Relaxed structures from a DFT study of interstitial H near the interface of amorphous SiO2 on amorphous InGaZnO4 (model 2)

They can include metastable forms and reference structures, such as a clean host or a free molecule. Learned potentials proposed many of the starting structures, and made any amorphous part.

A periodic cell (Ga20HIn20O150Si35Zn20, charge -1), relaxed in r2SCAN:
246
Lattice="11 0 0 0 11 0 0 0 26.7144" pbc="T T T"
O 7 1.461 0.142
In 8.431 5.823 0.114
O 3.523 9.043 0.133
In 10.998 9.029 0.05
Zn 9.033 1.155 0.241
O 7.257 3.97 0.521
Zn 10.733 3.512 0.613
O 6.711 6.934 0.717
O 6.808 9.514 0.893
O 9.753 10.534 0.987
Zn 5.933 0.217 1.052
Ga 2.551 10.508 1.095
Zn 2.664 7.55 1.231
O 9.716 7.778 1.234
Zn 2.366 2.527 1.748
O 3.963 6.228 1.655
O 4.23 0.049 1.78
O 9.542 2.403 1.78
O 1.437 9.163 1.789
O 1.036 4.046 1.999
O 1.619 0.831 2.139
O 9.087 5.319 2.092
In 8.497 9.224 2.26
Zn 10.696 6.572 2.357
Zn 10.559 0.719 2.457
In 7.896 3.443 2.585
In 5.722 6.663 2.57
O 3.584 3.328 2.924
O 1.493 6.824 2.917
In 2.848 5.229 3.163
O 6.6 1.987 3.324
O 7.476 7.649 3.424
Ga 4.569 10.263 3.453
O 8.938 10.82 3.543
O 6.748 5.071 3.629
Ga 1.635 8.58 3.621
O 3.544 8.75 3.659
O 6.373 10.204 3.737
In 0.051 3.603 3.782
Ga 8.486 5.981 3.842
Zn 4.829 2.404 4.025
Zn 1.914 0.805 4.243
O 0.172 1.63 4.247
Ga 7.357 0.691 4.445
O 9.139 4.077 4.399
O 4.449 6.257 4.38
O 10.062 6.786 4.372
O 3.852 0.634 4.466
O 0.914 10.006 4.592
O 1.559 4.619 5.052
Zn 6.915 8.702 5.085
Zn 10.072 0.1 5.154
Ga 5.73 5.165 5.334
Ga 3.74 7.716 5.412
O 1.819 7.783 5.513
O 4.559 3.649 5.612
O 8.642 1.379 5.659
O 5.027 9.027 5.929
In 0.252 6.302 6.038
Ga 2.759 3.597 6.127
O 6.715 6.782 6.073
O 8.299 9.591 6.138
O 6.176 0.976 6.197
O 2.376 1.78 6.309
O 7.036 4.255 6.401
Ga 1.098 9.465 6.433
In 4.294 0.086 6.485
In 9.06 3.278 6.457
O 10.974 10.946 6.915
O 9.563 5.323 7.041
O 4.096 6.618 6.957
Zn 6.151 2.708 7.239
Zn 7.851 0.399 7.297
Ga 7.784 5.844 7.279
O 2.684 9.886 7.253
Ga 0.88 1.444 7.408
Zn 5.629 7.783 7.436
O 10.915 3.008 7.489
O 10.878 8.343 7.469
Ga 9.049 8.852 7.614
O 2.715 4.08 7.934
O 1.226 6.159 7.982
O 8.022 2.272 8.149
Ga 3.073 5.971 8.289
O 8.289 7.381 8.419
O 4.437 0.618 8.565
Zn 0.585 4.404 8.648
Zn 3.329 2.421 8.83
O 8.332 10.116 8.829
O 5.374 3.067 8.976
O 7.14 5.28 8.997
O 5.418 8.701 9.033
O 1.645 1.323 9.093
Ga 0.693 7.744 9.126
In 3.575 9.719 9.148
O 2.568 7.779 9.557
O 4.168 5.76 9.787
Ga 8.665 6.002 9.841
Ga 8.537 2.616 9.864
Ga 5.647 4.641 9.882
O 10.557 6.44 9.906
Zn 9.729 10.53 10.136
O 9.927 1.439 10.16
In 7.013 8.911 10.308
In 5.26 1.35 10.413
O 0.136 9.149 10.393
Ga 0.657 1.928 10.496
O 9.118 4.261 10.54
O 0.954 3.793 10.721
O 3.626 2.631 10.816
H 10.807 6.403 10.896
O 3.398 10.591 11.033
O 7.276 2.034 11.139
Ga 3.715 7.092 11.106
O 8.059 7.126 11.201
O 5.99 10.58 11.326
Ga 2.669 3.925 11.59
O 5.945 4.749 11.712
O 8.598 9.777 11.652
In 1.526 10.04 11.737
O 5.362 7.837 11.831
Zn 10.397 4.472 12.009
O 0.839 1.041 12.091
O 2.954 5.69 12.189
O 2.762 8.274 12.312
O 10.842 6.363 12.404
In 9.633 8.107 12.388
In 7.467 0.357 12.573
Zn 6.971 3.387 12.603
In 6.744 6.396 12.743
In 4.42 9.672 12.696
Zn 1.479 7.033 13.139
O 2.531 3.433 13.374
O 0.339 8.965 13.434
O 6.175 1.946 13.59
O 8.094 4.687 13.595
O 10.361 3.434 13.713
O 2.399 10.54 13.816
O 8.908 0.705 13.935
In 1.004 2.03 13.883
O 8.23 7.495 13.914
In 3.482 5.07 14.205
O 5.657 10.537 14.155
O 5.303 6.223 14.386
Si 1.151 9.863 14.552
Si 9.167 4.057 14.656
Si 5.609 1.033 14.8
O 0.139 0.057 15.04
O 2.155 6.515 15.05
Si 9.501 10.965 15.201
O 4.129 1.508 15.263
Si 8.172 8.078 15.422
O 8.998 9.449 15.375
O 8.335 3.009 15.563
O 4.038 8.217 15.625
O 1.644 2.491 15.737
Si 5.314 7.223 15.688
O 9.848 5.05 15.773
O 6.596 8.168 15.795
O 1.49 8.957 15.841
O 6.568 1.149 16.121
Si 2.532 7.752 16.055
Si 3.164 2.43 16.152
O 3.902 3.985 16.152
O 9.154 0.72 16.582
Si 7.971 1.815 16.579
O 8.809 7.222 16.618
O 5.145 6.208 16.945
Si 9.4 5.82 17.13
Si 4.678 4.74 17.422
O 2.571 7.456 17.633
O 3.18 1.977 17.689
O 5.936 3.883 17.886
O 8.282 5.005 17.963
O 7.95 2.363 18.097
O 10.581 6.16 18.182
O 0.759 0.789 18.395
Si 7.406 3.798 18.569
O 3.657 4.842 18.646
Si 2.023 1.781 18.79
Si 2.591 7.908 19.187
O 9.873 9.774 19.242
O 1.397 3.194 19.263
O 3.005 9.451 19.426
Si 10.865 0.049 19.546
Si 10.874 6.551 19.734
O 1.142 7.543 19.782
O 2.893 1.08 19.967
O 3.655 7.044 20.024
Si 3.815 5.452 20.147
O 7.377 3.857 20.175
O 9.946 1.141 20.335
O 9.7 7.431 20.442
O 0.149 5.157 20.533
Si 2.57 10.594 20.506
Si 9.298 8.996 20.596
O 0.972 10.489 20.602
Si 1.275 3.99 20.669
O 5.278 5.252 20.724
O 7.706 9.06 20.949
O 2.679 4.728 21.029
Si 6.492 4.451 21.398
Si 9.402 0.602 21.776
O 1.004 2.855 21.784
O 9.833 9.992 21.818
O 7.778 0.554 21.854
O 3.208 10.467 21.954
Si 7.248 10.031 22.204
O 5.845 3.247 22.25
O 7.335 5.475 22.282
O 5.659 9.885 22.301
O 10.04 1.528 22.927
Si 4.404 10.606 23.011
Si 0.468 2.265 23.184
O 8.8 7.431 23.348
O 4.875 1.101 23.379
O 9.633 5.017 23.395
Si 8.27 5.9 23.533
Si 5.302 2.631 23.624
O 7.863 9.771 23.686
O 1.385 1.213 24.021
O 3.947 3.362 24.182
O 0.474 3.488 24.216
O 0.959 6.008 24.261
Si 8.876 8.692 24.369
O 3.875 9.905 24.351
Si 10.788 4.907 24.498
O 6.467 2.831 24.742
O 3.239 7.34 24.79
O 10.324 9.178 24.812
O 7.585 5.662 24.942
Si 2.07 6.377 25.383
O 5.593 8.353 25.431
Si 4.006 8.659 25.366
Si 1.215 1.263 25.654
Si 3.467 3.522 25.721
O 8.159 8.231 25.769
O 2.756 4.958 25.906
O 10.249 4.916 26.042
O 10.793 1.83 26.179
O 2.391 2.355 26.239
O 1.545 10.801 26.247
Si 6.387 2.924 26.371
Si 6.742 8.286 26.538
O 1.31 7.158 26.571
O 4.776 3.185 26.657

A periodic cell (Ga20HIn20O150Si35Zn20, charge +1), relaxed in r2SCAN:
246
Lattice="11 0 0 0 11 0 0 0 26.7144" pbc="T T T"
In 10.999 9.057 0.028
In 8.416 5.821 0.068
Zn 9.035 1.187 0.236
O 7.005 1.481 0.172
O 3.535 9.068 0.154
O 7.256 3.98 0.521
Zn 10.757 3.537 0.571
O 6.715 6.929 0.724
Zn 5.895 0.187 0.947
O 6.8 9.505 0.884
O 9.749 10.566 0.982
Ga 2.552 10.527 1.098
Zn 2.666 7.579 1.225
O 9.73 7.824 1.237
Zn 2.396 2.535 1.704
O 3.956 6.249 1.653
O 4.232 0.093 1.777
O 9.589 2.449 1.818
O 1.443 9.184 1.807
O 1.065 4.083 1.966
O 9.096 5.351 2.067
O 1.627 0.852 2.161
In 8.498 9.243 2.229
Zn 10.727 6.599 2.293
Zn 10.58 0.714 2.437
In 7.894 3.472 2.553
In 5.717 6.679 2.557
O 3.551 3.321 2.96
O 1.49 6.842 2.962
In 2.84 5.234 3.129
O 6.616 2.036 3.352
O 7.464 7.678 3.417
Ga 4.573 10.307 3.444
O 8.951 10.815 3.535
O 6.76 5.096 3.619
Ga 1.655 8.626 3.623
In 0.018 3.574 3.673
O 3.566 8.784 3.67
O 6.371 10.227 3.747
Ga 8.491 6.021 3.79
Zn 4.837 2.415 4.023
Zn 1.916 0.841 4.253
O 0.167 1.649 4.268
O 10.05 6.846 4.328
Ga 7.382 0.696 4.387
O 9.155 4.102 4.373
O 4.451 6.271 4.372
O 3.849 0.652 4.489
O 0.914 10.032 4.624
O 1.544 4.608 5.015
Zn 10.092 0.111 5.144
Zn 6.918 8.722 5.072
Ga 5.74 5.179 5.314
Ga 3.767 7.738 5.409
O 1.844 7.839 5.503
O 8.622 1.355 5.634
O 4.578 3.669 5.603
In 0.342 6.338 5.854
O 5.049 9.045 5.949
Ga 2.77 3.622 6.109
O 6.729 6.768 6.063
O 6.148 0.994 6.226
O 8.287 9.605 6.155
O 2.356 1.816 6.331
In 9.024 3.248 6.376
O 7.054 4.246 6.398
In 4.287 0.093 6.504
Ga 1.082 9.495 6.473
O 9.611 5.335 6.928
O 10.972 10.993 6.93
O 4.119 6.652 6.957
Zn 6.129 2.713 7.236
Ga 7.817 5.826 7.248
Zn 7.81 0.362 7.265
O 2.686 9.889 7.269
Ga 0.859 1.503 7.435
Zn 5.664 7.788 7.432
O 10.825 3.027 7.506
O 10.87 8.398 7.536
Ga 9.046 8.869 7.625
O 1.286 6.223 7.799
O 2.796 4.104 7.897
O 8.008 2.21 8.129
Zn 0.117 4.736 8.289
Ga 3.092 5.952 8.268
O 8.242 7.384 8.355
O 4.403 0.609 8.598
Zn 3.294 2.465 8.84
O 8.287 10.086 8.862
O 5.402 3.072 8.994
O 7.282 5.188 9.005
O 5.406 8.692 9.036
O 1.622 1.376 9.113
In 3.554 9.67 9.146
Ga 0.622 7.585 9.153
O 2.509 7.712 9.585
O 10.535 6.125 9.673
O 4.245 5.792 9.757
Ga 8.7 6.114 9.79
Ga 8.496 2.408 9.852
Ga 5.71 4.655 9.87
O 9.945 1.332 10.155
H 10.107 4.087 10.209
Zn 9.683 10.44 10.18
In 5.256 1.359 10.399
In 6.936 8.916 10.372
O 0.019 8.969 10.475
Ga 0.655 1.877 10.567
O 9.204 4.073 10.569
O 3.625 2.605 10.819
O 0.903 3.674 11.025
O 3.308 10.487 11.022
Ga 3.712 7.031 11.126
O 7.254 1.987 11.159
O 8.063 7.12 11.178
O 5.904 10.593 11.345
Ga 2.668 3.841 11.679
O 6.044 4.732 11.686
O 8.52 9.736 11.678
In 1.472 9.925 11.749
O 5.369 7.831 11.829
O 0.833 0.933 12.127
Zn 10.562 4.587 12.238
O 3.009 5.609 12.212
O 2.767 8.193 12.34
In 9.661 8.07 12.354
In 7.392 0.294 12.643
O 10.83 6.391 12.619
Zn 6.981 3.354 12.664
In 4.349 9.649 12.738
In 6.765 6.378 12.76
Zn 1.492 7.005 13.22
O 0.334 8.996 13.411
O 2.603 3.355 13.454
O 6.135 1.93 13.605
O 8.14 4.66 13.581
O 10.369 3.367 13.779
O 2.445 10.471 13.825
O 8.915 0.666 13.901
In 1.005 1.975 13.908
O 8.213 7.502 13.873
O 5.654 10.523 14.131
In 3.494 5.027 14.262
O 5.303 6.19 14.366
Si 1.164 9.842 14.557
Si 9.166 4.014 14.694
Si 5.587 1.009 14.828
O 0.156 0.046 15.028
O 2.182 6.468 15.086
Si 9.508 10.944 15.184
O 4.11 1.453 15.301
Si 8.177 8.058 15.399
O 9.013 9.425 15.352
O 8.271 2.978 15.546
O 4.04 8.196 15.586
Si 5.317 7.199 15.675
O 1.632 2.443 15.757
O 9.848 4.994 15.808
O 6.596 8.148 15.758
O 1.473 8.902 15.822
O 6.568 1.092 16.123
Si 2.549 7.73 16.073
Si 3.15 2.395 16.184
O 3.902 3.95 16.157
O 9.162 0.711 16.554
Si 7.96 1.784 16.586
O 8.805 7.182 16.576
O 5.138 6.177 16.916
Si 9.389 5.797 17.148
Si 4.674 4.719 17.435
O 2.607 7.475 17.648
O 3.17 1.974 17.724
O 5.927 3.856 17.89
O 8.261 4.989 17.966
O 7.947 2.34 18.095
O 10.559 6.164 18.195
O 0.744 0.792 18.416
Si 7.398 3.773 18.578
O 3.643 4.851 18.641
Si 2.003 1.783 18.822
Si 2.594 7.919 19.211
O 1.381 3.203 19.274
O 9.846 9.786 19.259
O 3.006 9.46 19.453
Si 10.849 0.051 19.567
Si 10.864 6.563 19.747
O 1.134 7.553 19.768
O 2.868 1.087 20.004
O 3.65 7.044 20.043
O 7.376 3.826 20.18
Si 3.81 5.451 20.151
O 9.938 1.147 20.362
O 0.147 5.173 20.548
O 9.693 7.442 20.457
Si 2.551 10.596 20.533
Si 9.281 9.003 20.613
O 0.954 10.477 20.616
Si 1.267 4.002 20.679
O 5.282 5.239 20.697
O 2.679 4.724 21.035
O 7.688 9.065 20.967
Si 6.491 4.449 21.389
Si 9.39 0.607 21.8
O 0.992 2.872 21.799
O 9.814 9.994 21.842
O 7.766 0.561 21.887
O 3.175 10.468 21.988
Si 7.229 10.037 22.217
O 5.84 3.263 22.263
O 7.338 5.486 22.255
O 5.639 9.9 22.313
O 10.034 1.53 22.955
Si 4.386 10.621 23.022
Si 0.459 2.275 23.192
O 4.85 1.118 23.393
O 9.627 5.011 23.388
O 8.812 7.427 23.352
Si 8.264 5.9 23.51
Si 5.29 2.643 23.625
O 7.83 9.757 23.706
O 1.385 1.226 24.034
O 3.943 3.386 24.196
O 0.472 3.494 24.238
O 0.95 6.026 24.272
Si 8.868 8.693 24.363
O 3.877 9.932 24.383
Si 10.784 4.917 24.485
O 6.452 2.827 24.755
O 3.219 7.361 24.818
O 10.307 9.204 24.813
O 7.562 5.652 24.914
Si 2.054 6.389 25.397
O 5.583 8.342 25.437
Si 4.001 8.675 25.374
Si 1.213 1.276 25.657
Si 3.463 3.543 25.727
O 8.165 8.204 25.773
O 2.74 4.971 25.931
O 10.242 4.938 26.037
O 10.794 1.844 26.2
O 2.391 2.365 26.261
O 1.532 10.814 26.266
Si 6.375 2.933 26.373
Si 6.742 8.273 26.527
O 1.295 7.167 26.598
O 4.767 3.202 26.679

A periodic cell (Ga20HIn20O150Si35Zn20, charge +1), relaxed in r2SCAN:
246
Lattice="11 0 0 0 11 0 0 0 26.7144" pbc="T T T"
In 8.416 5.802 0.091
In 0 9.037 0.056
Zn 9.04 1.172 0.248
O 7.01 1.465 0.168
O 3.534 9.051 0.152
O 7.265 3.962 0.536
Zn 10.754 3.525 0.592
O 6.716 6.914 0.741
O 6.801 9.489 0.905
Zn 5.904 0.178 0.955
O 9.751 10.552 1.002
Ga 2.557 10.511 1.101
Zn 2.673 7.559 1.228
O 9.735 7.812 1.283
Zn 2.383 2.533 1.709
O 3.965 6.237 1.68
O 4.242 0.059 1.782
O 9.585 2.434 1.826
O 1.452 9.168 1.812
O 1.055 4.073 1.99
O 9.099 5.335 2.104
O 1.636 0.84 2.159
Zn 10.717 6.575 2.343
In 8.493 9.235 2.259
Zn 10.584 0.708 2.449
In 7.904 3.453 2.58
In 5.729 6.662 2.583
O 3.534 3.305 2.98
O 1.49 6.826 2.959
In 2.839 5.226 3.154
O 6.628 2.008 3.358
O 7.479 7.651 3.449
Ga 4.582 10.269 3.446
O 6.768 5.074 3.64
Ga 1.651 8.591 3.63
O 8.949 10.808 3.559
In 0.03 3.577 3.717
O 3.56 8.755 3.693
Ga 8.502 5.998 3.837
O 6.378 10.197 3.768
Zn 4.845 2.391 4.002
Zn 1.929 0.824 4.245
O 0.175 1.633 4.262
Ga 7.379 0.679 4.427
O 9.166 4.089 4.428
O 4.455 6.248 4.4
O 10.065 6.777 4.432
O 3.868 0.629 4.477
O 0.931 10.011 4.611
O 1.546 4.602 5.045
Zn 6.913 8.698 5.106
Zn 10.096 0.109 5.153
Ga 5.749 5.151 5.325
Ga 3.748 7.713 5.428
O 1.824 7.788 5.54
O 4.597 3.63 5.595
O 8.638 1.355 5.661
In 0.311 6.281 6.023
O 5.037 9.016 5.966
Ga 2.78 3.573 6.077
O 6.709 6.764 6.1
O 6.171 0.971 6.226
O 8.292 9.585 6.167
O 2.357 1.771 6.293
In 9.053 3.246 6.436
O 7.065 4.248 6.411
Ga 1.105 9.487 6.445
In 4.302 0.074 6.487
O 10.981 10.967 6.928
O 4.065 6.637 6.99
O 9.595 5.302 7.144
Zn 6.136 2.707 7.231
Zn 7.838 0.377 7.29
Ga 7.78 5.825 7.294
O 2.692 9.895 7.268
Ga 0.871 1.484 7.419
O 10.872 3.02 7.527
Zn 5.613 7.758 7.465
O 10.893 8.366 7.494
Ga 9.062 8.856 7.629
O 2.831 4.04 7.854
O 1.203 6.122 8.008
O 8.01 2.246 8.14
Ga 3.041 5.858 8.253
O 8.292 7.378 8.405
O 4.427 0.631 8.578
Zn 0.016 4.614 8.659
Zn 3.301 2.432 8.831
O 8.326 10.103 8.854
O 5.402 3.071 8.985
O 7.085 5.327 9.016
O 5.418 8.71 9.047
O 1.633 1.334 9.105
Ga 0.709 7.775 9.129
In 3.579 9.733 9.156
O 2.543 7.846 9.59
Ga 8.528 2.612 9.839
O 4.101 5.756 9.794
Ga 8.615 6.065 9.836
Ga 5.598 4.653 9.886
O 10.536 6.499 9.902
O 9.917 1.454 10.187
Zn 9.714 10.553 10.153
O 9.255 4.29 10.326
In 6.986 8.949 10.332
In 5.265 1.39 10.402
O 0.13 9.195 10.383
Ga 0.65 1.961 10.5
O 3.644 2.672 10.805
O 0.945 3.789 10.826
H 10.783 6.451 10.908
O 3.383 10.588 11.039
O 7.275 2.085 11.136
Ga 3.675 7.098 11.108
O 8.03 7.154 11.21
O 5.969 10.627 11.314
Ga 2.663 3.926 11.62
O 5.934 4.773 11.704
O 8.564 9.786 11.659
In 1.512 10.046 11.737
O 5.335 7.864 11.822
Zn 10.393 4.49 11.985
O 0.849 1.049 12.085
O 2.941 5.694 12.215
O 2.741 8.272 12.318
O 10.816 6.398 12.365
In 9.592 8.129 12.427
In 7.434 0.384 12.581
Zn 6.924 3.405 12.632
In 4.375 9.681 12.719
In 6.705 6.416 12.751
Zn 1.454 7.035 13.15
O 2.564 3.417 13.395
O 0.316 8.979 13.403
O 8.106 4.711 13.519
O 6.112 1.95 13.555
O 10.359 3.474 13.686
O 2.395 10.516 13.799
O 8.923 0.749 13.87
In 0.978 2.049 13.872
O 8.187 7.497 13.908
O 5.639 10.55 14.13
In 3.444 5.071 14.246
O 5.268 6.215 14.375
Si 1.13 9.865 14.538
Si 9.152 4.091 14.627
Si 5.57 1.046 14.792
O 0.124 0.071 14.996
O 2.117 6.519 15.041
Si 9.48 -0.001 15.153
O 4.091 1.503 15.261
O 8.94 9.491 15.289
Si 8.14 8.106 15.416
O 8.295 3.032 15.491
O 4.002 8.216 15.585
O 1.606 2.49 15.722
O 9.805 5.09 15.745
Si 5.277 7.222 15.685
O 6.562 8.164 15.781
O 1.448 8.952 15.819
O 6.555 1.173 16.083
O 3.859 3.986 16.145
Si 2.502 7.758 16.054
Si 3.122 2.424 16.156
O 9.138 0.758 16.526
Si 7.955 1.853 16.542
O 8.824 7.28 16.599
O 5.091 6.205 16.928
Si 9.367 5.855 17.12
Si 4.639 4.738 17.428
O 2.555 7.473 17.625
O 3.136 1.978 17.688
O 5.903 3.878 17.861
O 8.211 5.056 17.911
O 7.954 2.411 18.05
O 10.543 6.156 18.181
O 0.73 0.789 18.414
Si 7.377 3.829 18.545
O 3.625 4.839 18.651
Si 1.994 1.778 18.81
Si 2.57 7.913 19.192
O 1.375 3.193 19.277
O 9.85 9.779 19.264
O 2.983 9.453 19.434
Si 10.844 0.05 19.574
Si 10.847 6.55 19.737
O 1.119 7.536 19.767
O 2.878 1.078 19.974
O 3.639 7.044 20.014
O 7.357 3.878 20.148
Si 3.79 5.453 20.156
O 9.928 1.14 20.368
O 9.679 7.43 20.449
O 0.121 5.157 20.534
Si 2.554 10.594 20.521
Si 9.28 8.995 20.617
O 0.957 10.491 20.623
Si 1.25 3.996 20.68
O 5.253 5.244 20.728
O 2.652 4.738 21.039
O 7.69 9.056 20.976
Si 6.482 4.457 21.389
Si 9.391 0.595 21.81
O 0.985 2.867 21.805
O 9.819 9.983 21.845
O 7.768 0.548 21.904
O 3.194 10.467 21.969
Si 7.236 10.022 22.233
O 5.858 3.25 22.257
O 7.334 5.481 22.266
O 5.647 9.881 22.328
O 10.037 1.517 22.963
Si 4.392 10.611 23.022
Si 0.46 2.266 23.2
O 4.86 1.109 23.391
O 9.621 4.996 23.404
O 8.813 7.413 23.37
Si 8.26 5.887 23.527
Si 5.304 2.633 23.623
O 7.841 9.743 23.721
O 1.389 1.22 24.04
O 3.956 3.376 24.195
O 0.469 3.483 24.249
O 0.947 6.011 24.281
Si 8.873 8.676 24.384
O 3.876 9.917 24.377
Si 10.78 4.905 24.5
O 6.464 2.82 24.756
O 3.224 7.347 24.815
O 10.312 9.183 24.837
O 7.561 5.641 24.933
Si 2.059 6.377 25.399
O 5.589 8.335 25.449
Si 4.004 8.663 25.374
Si 1.219 1.266 25.665
Si 3.474 3.532 25.727
O 8.169 8.19 25.795
O 2.75 4.961 25.93
O 10.24 4.926 26.053
O 10.801 1.834 26.214
O 2.399 2.358 26.264
O 1.539 10.805 26.27
Si 6.385 2.922 26.376
Si 6.743 8.259 26.545
O 1.302 7.153 26.601
O 4.777 3.192 26.68

A periodic cell (Ga20HIn20O150Si35Zn20, charge +1), relaxed in r2SCAN:
246
Lattice="11 0 0 0 11 0 0 0 26.7144" pbc="T T T"
In 8.411 5.799 0.101
In 10.985 9.024 0.053
Zn 9.029 1.154 0.234
O 6.993 1.459 0.161
O 3.519 9.036 0.157
Zn 10.732 3.511 0.609
O 7.252 3.96 0.55
O 6.707 6.909 0.748
O 6.78 9.483 0.903
Zn 5.886 0.175 0.954
O 9.737 10.534 0.994
Ga 2.539 10.503 1.097
Zn 2.655 7.545 1.232
O 9.719 7.789 1.28
Zn 2.365 2.534 1.705
O 3.945 6.223 1.693
O 4.225 0.043 1.783
O 9.555 2.405 1.811
O 1.433 9.161 1.811
O 1.03 4.062 2.014
O 9.084 5.318 2.111
O 1.62 0.836 2.153
In 8.475 9.216 2.25
Zn 10.565 0.704 2.44
Zn 10.697 6.552 2.352
In 7.89 3.426 2.582
In 5.711 6.642 2.584
O 3.511 3.297 2.99
O 1.471 6.817 2.952
In 2.818 5.22 3.175
O 6.601 1.991 3.367
Ga 4.556 10.242 3.441
O 7.458 7.627 3.454
O 8.931 10.79 3.543
O 6.746 5.053 3.641
Ga 1.621 8.576 3.63
O 3.527 8.735 3.709
In 0.04 3.576 3.767
Ga 8.484 5.976 3.838
O 6.353 10.168 3.759
Zn 4.811 2.368 4.015
Zn 1.916 0.806 4.231
O 0.163 1.616 4.266
Ga 7.357 0.645 4.412
O 9.143 4.056 4.417
O 4.424 6.228 4.421
O 3.847 0.6 4.478
O 10.044 6.74 4.451
O 0.912 9.991 4.619
Zn 10.084 0.076 5.141
O 1.524 4.616 5.085
Zn 6.874 8.669 5.101
Ga 5.727 5.119 5.316
Ga 3.705 7.689 5.449
O 8.616 1.311 5.649
O 4.574 3.615 5.616
O 1.781 7.756 5.554
O 5.017 8.984 5.971
Ga 2.761 3.604 6.127
In 0.25 6.298 6.102
O 6.649 6.713 6.117
O 8.273 9.549 6.13
O 6.153 0.933 6.218
O 2.381 1.782 6.295
In 9.017 3.208 6.404
O 7.042 4.209 6.407
In 4.279 0.039 6.489
Ga 1.074 9.445 6.46
O 10.97 10.936 6.929
O 3.961 6.654 7.041
Zn 6.118 2.66 7.198
O 9.551 5.276 7.153
Zn 7.829 0.348 7.275
Ga 7.742 5.782 7.298
O 2.672 9.853 7.269
Ga 0.884 1.45 7.378
O 10.857 2.966 7.423
Zn 5.567 7.722 7.47
O 10.852 8.299 7.469
Ga 9.039 8.819 7.591
O 2.787 4.094 7.901
O 8.007 2.228 8.134
O 1.046 6.076 8.18
Ga 2.945 5.936 8.359
O 8.192 7.377 8.379
O 4.429 0.552 8.572
Zn 10.953 4.482 8.626
Zn 3.342 2.459 8.82
O 8.341 10.091 8.811
O 1.69 1.385 9.049
O 5.363 3.024 8.954
O 7.162 5.232 9.046
O 5.391 8.639 9.076
Ga 0.622 7.771 9.235
In 3.538 9.646 9.155
O 2.539 7.694 9.588
Ga 8.586 2.622 9.809
Ga 5.634 4.628 9.792
O 4.134 5.697 9.83
Ga 8.686 6.127 9.817
O 0.431 9.512 10.093
Zn 9.779 10.541 10.059
O 9.975 1.468 10.17
O 9.39 4.334 10.199
O 10.303 6.992 10.259
In 7.029 8.881 10.273
In 5.301 1.272 10.358
Ga 0.719 1.935 10.46
O 0.876 3.842 10.6
H 1.798 4.122 10.658
O 3.653 2.531 10.854
O 3.466 10.513 11.042
O 7.329 2.07 11.095
Ga 3.653 7.038 11.17
O 7.827 7.023 11.203
O 6.053 10.546 11.285
O 8.677 9.672 11.553
In 1.555 10.083 11.738
O 5.722 4.544 11.751
Zn 10.491 4.713 11.884
O 5.278 7.802 11.898
Ga 3.881 3.893 11.983
O 0.979 1.135 12.065
O 3.099 5.594 12.293
In 9.623 7.912 12.255
O 2.688 8.221 12.324
In 7.509 0.278 12.523
Zn 7.069 3.309 12.646
In 6.644 6.375 12.811
In 4.394 9.618 12.751
O 10.775 6.3 12.87
Zn 1.391 7.142 13.27
O 8.147 4.719 13.42
O 0.323 9.052 13.352
O 6.077 1.913 13.47
O 3.055 3.342 13.537
O 10.451 3.518 13.583
O 8.948 0.775 13.792
In 1.151 2.187 13.786
O 8.144 7.549 13.848
O 2.459 10.521 13.769
O 5.682 10.524 14.12
In 3.359 5.174 14.428
Si 9.249 4.132 14.533
O 5.283 6.214 14.46
Si 1.155 9.918 14.495
Si 5.607 1.034 14.758
O 0.17 0.144 14.926
Si 9.53 0.043 15.083
O 2.084 6.605 15.165
O 8.958 9.547 15.248
O 4.151 1.46 15.325
O 8.35 3.07 15.366
Si 8.182 8.145 15.355
O 4.043 8.253 15.614
O 1.678 2.609 15.656
O 9.858 5.087 15.711
Si 5.321 7.255 15.745
O 6.62 8.174 15.823
O 1.486 9.05 15.81
O 6.634 1.218 16.009
Si 3.183 2.447 16.146
Si 2.533 7.869 16.118
O 3.916 4.004 16.209
O 9.208 0.829 16.448
Si 8.024 1.92 16.457
O 8.926 7.314 16.504
O 5.096 6.256 16.998
Si 9.417 5.888 17.066
Si 4.666 4.775 17.486
O 3.099 1.977 17.668
O 2.591 7.597 17.684
O 5.93 3.919 17.909
O 8.228 5.13 17.863
O 8.023 2.496 17.962
O 10.573 6.179 18.159
O 0.713 0.81 18.423
Si 7.432 3.886 18.52
O 3.621 4.867 18.682
Si 1.977 1.801 18.807
O 1.365 3.22 19.272
Si 2.582 7.955 19.268
O 9.852 9.792 19.266
O 3.003 9.485 19.538
Si 10.83 0.073 19.584
Si 10.848 6.569 19.724
O 1.117 7.561 19.793
O 2.867 1.122 19.98
O 7.414 3.917 20.129
O 3.635 7.054 20.079
Si 3.786 5.46 20.195
O 9.892 1.152 20.37
O 9.665 7.439 20.425
O 0.116 5.177 20.526
Si 9.267 9.002 20.608
O 0.944 10.543 20.65
Si 2.542 10.656 20.571
Si 1.237 4.009 20.683
O 5.257 5.223 20.735
O 7.674 9.061 20.965
O 2.642 4.737 21.064
Si 6.509 4.452 21.376
Si 9.367 0.598 21.812
O 0.954 2.874 21.797
O 9.8 9.986 21.843
O 7.745 0.547 21.908
O 3.168 10.571 22.027
O 5.902 3.232 22.244
Si 7.212 10.019 22.225
O 7.332 5.486 22.27
O 5.619 9.884 22.312
O 10.017 1.518 22.965
Si 4.398 10.635 23.048
Si 0.442 2.266 23.197
O 4.916 1.109 23.438
O 9.608 4.986 23.414
O 8.815 7.41 23.372
Si 8.255 5.888 23.534
Si 5.339 2.646 23.623
O 7.813 9.73 23.712
O 1.374 1.217 24.031
O 3.977 3.382 24.18
O 0.462 3.478 24.25
O 0.93 6.007 24.281
Si 8.857 8.677 24.382
O 3.884 9.925 24.395
Si 10.769 4.896 24.509
O 6.489 2.856 24.76
O 3.203 7.355 24.802
O 10.293 9.193 24.837
O 7.555 5.651 24.941
Si 2.048 6.375 25.391
Si 3.992 8.657 25.377
O 5.572 8.311 25.451
Si 1.212 1.265 25.658
Si 3.474 3.53 25.71
O 8.154 8.195 25.796
O 2.752 4.96 25.912
O 10.233 4.915 26.063
O 10.796 1.827 26.215
O 2.395 2.359 26.249
O 1.535 10.802 26.261
Si 6.382 2.925 26.379
Si 6.728 8.25 26.545
O 1.292 7.144 26.598
O 4.771 3.187 26.671
